Relaxed structures: CH on InSe

In the stack, the two sheets are strained by up to about 3% to share a cell.

The stack (C14H14In6Se6), relaxed in r2SCAN+rVV10:
40
Lattice="6.8164 0 0 -3.4082 5.9032 0 0 0 24.8657" pbc="T T F"
Se 2.272 0 6.955
Se -1.136 1.968 6.955
Se 2.272 3.936 6.955
In 0 0 8.274
In 3.408 1.968 8.274
In 0 3.935 8.274
In 0 0 11.063
In 3.408 1.968 11.062
In 0.002 3.934 11.061
Se -1.137 1.97 12.385
Se 2.271 3.935 12.387
Se -1.134 5.901 12.384
H 1.767 0.453 15.202
H -0.661 1.292 15.2
H 3.717 2.138 15.193
H 1.282 2.979 15.195
H -1.151 3.825 15.193
H 3.234 4.67 15.196
H 0.797 5.511 15.192
C 1.77 0.452 16.307
C -0.663 1.293 16.306
C 3.718 2.138 16.3
C 1.283 2.981 16.302
C -1.151 3.825 16.3
C 3.232 4.668 16.303
C 0.797 5.511 16.3
C 0.31 0.17 16.762
C 4.692 1.013 16.757
C 2.258 1.857 16.759
C -0.177 2.7 16.758
C 4.205 3.543 16.757
C 1.771 4.387 16.756
C -0.664 5.23 16.757
H 0.309 0.169 17.869
H 4.69 1.013 17.862
H 2.259 1.859 17.865
H -0.177 2.702 17.864
H 4.206 3.542 17.862
H 1.77 4.387 17.862
H -0.662 5.228 17.863
